Relaxed structures from a DFT study of the reaction H(g) + H* → H2(g) (abstraction by a radical) at a surface Si atom on H-covered Si(001)-2×1, strained by −1.5% in its plane

They can include metastable forms and reference structures, such as a clean host or a free molecule. Learned potentials proposed many of the starting structures, and made any amorphous part.

A slab (H47Si112, net moment 1 μB), relaxed in r2SCAN+rVV10 with the first 64 atoms held:
159
Lattice="15.1441 0 0 0 15.1441 0 0 0 25" pbc="T T F"
H 1.893 0.771 6
H 5.679 0.771 6
H 9.465 0.771 6
H 13.251 0.771 6
H 1.893 3.015 6
H 5.679 3.015 6
H 9.465 3.015 6
H 13.251 3.015 6
H 1.893 4.557 6
H 5.679 4.557 6
H 9.465 4.557 6
H 13.251 4.557 6
H 1.893 6.801 6
H 5.679 6.801 6
H 9.465 6.801 6
H 13.251 6.801 6
H 1.893 8.343 6
H 5.679 8.343 6
H 9.465 8.343 6
H 13.251 8.343 6
H 1.893 10.587 6
H 5.679 10.587 6
H 9.465 10.587 6
H 13.251 10.587 6
H 1.893 12.129 6
H 5.679 12.129 6
H 9.465 12.129 6
H 13.251 12.129 6
H 1.893 14.373 6
H 5.679 14.373 6
H 9.465 14.373 6
H 13.251 14.373 6
Si 1.893 1.893 6.98
Si 5.679 1.893 6.98
Si 9.465 1.893 6.98
Si 13.251 1.893 6.98
Si 1.893 5.679 6.98
Si 5.679 5.679 6.98
Si 9.465 5.679 6.98
Si 13.251 5.679 6.98
Si 1.893 9.465 6.98
Si 5.679 9.465 6.98
Si 9.465 9.465 6.98
Si 13.251 9.465 6.98
Si 1.893 13.251 6.98
Si 5.679 13.251 6.98
Si 9.465 13.251 6.98
Si 13.251 13.251 6.98
Si 0 1.893 8.354
Si 3.786 1.893 8.354
Si 7.572 1.893 8.354
Si 11.358 1.893 8.354
Si 0 5.679 8.354
Si 3.786 5.679 8.354
Si 7.572 5.679 8.354
Si 11.358 5.679 8.354
Si 0 9.465 8.354
Si 3.786 9.465 8.354
Si 7.572 9.465 8.354
Si 11.358 9.465 8.354
Si 0 13.251 8.354
Si 3.786 13.251 8.354
Si 7.572 13.251 8.354
Si 11.358 13.251 8.354
Si 3.818 0 9.725
Si 7.54 0 9.725
Si 11.391 0 9.725
Si 15.112 0 9.726
Si 3.818 3.786 9.725
Si 7.54 3.786 9.726
Si 11.391 3.786 9.725
Si 15.112 3.786 9.725
Si 3.817 7.572 9.726
Si 7.539 7.572 9.726
Si 11.388 7.572 9.728
Si 15.111 7.572 9.726
Si 3.818 11.358 9.725
Si 7.54 11.358 9.726
Si 11.391 11.358 9.725
Si 15.112 11.359 9.725
Si 1.893 0 11.02
Si 9.466 0 11.018
Si 1.893 3.786 11.02
Si 9.466 3.785 11.02
Si 1.892 7.572 11.02
Si 9.462 7.572 11.024
Si 1.893 11.358 11.02
Si 9.466 11.359 11.02
Si 5.679 0 11.177
Si 13.252 0 11.177
Si 5.679 3.784 11.177
Si 13.252 3.785 11.176
Si 5.678 7.572 11.176
Si 13.25 7.572 11.178
Si 5.679 11.36 11.177
Si 13.253 11.359 11.176
Si 1.893 1.893 12.355
Si 9.466 1.892 12.353
Si 1.892 5.679 12.354
Si 9.467 5.679 12.359
Si 1.892 9.465 12.354
Si 9.467 9.465 12.359
Si 1.893 13.251 12.355
Si 9.466 13.252 12.353
Si 5.679 1.892 12.59
Si 13.252 1.893 12.59
Si 5.674 5.678 12.587
Si 13.253 5.677 12.589
Si 5.674 9.466 12.587
Si 13.253 9.467 12.589
Si 5.679 13.252 12.59
Si 13.252 13.251 12.59
Si 0.1 1.893 13.853
Si 3.687 1.893 13.853
Si 7.672 1.891 13.851
Si 11.259 1.893 13.852
Si 0.1 5.678 13.854
Si 3.685 5.679 13.854
Si 7.662 5.67 13.853
Si 11.263 5.675 13.854
Si 0.1 9.466 13.853
Si 3.685 9.465 13.854
Si 7.662 9.474 13.853
Si 11.263 9.469 13.854
Si 0.1 13.251 13.853
Si 3.687 13.251 13.853
Si 7.672 13.253 13.851
Si 11.259 13.252 13.852
Si 8.286 7.572 15.042
Si 0.692 0 15.095
Si 3.094 0 15.095
Si 8.265 0 15.095
Si 10.666 0 15.095
Si 0.692 3.786 15.095
Si 3.094 3.786 15.096
Si 8.264 3.78 15.096
Si 10.666 3.784 15.096
Si 0.691 7.572 15.095
Si 3.093 7.572 15.096
Si 10.678 7.572 15.092
Si 0.692 11.358 15.095
Si 3.094 11.359 15.096
Si 8.264 11.363 15.096
Si 10.666 11.36 15.096
H 0.135 0 16.48
H 3.651 0 16.48
H 7.707 0 16.479
H 11.224 0 16.479
H 0.135 3.785 16.48
H 3.651 3.786 16.48
H 7.706 3.779 16.48
H 11.222 3.783 16.481
H 0.134 7.572 16.48
H 3.65 7.572 16.481
H 11.228 7.572 16.479
H 0.135 11.358 16.48
H 3.651 11.359 16.48
H 7.706 11.364 16.48
H 11.222 11.362 16.481
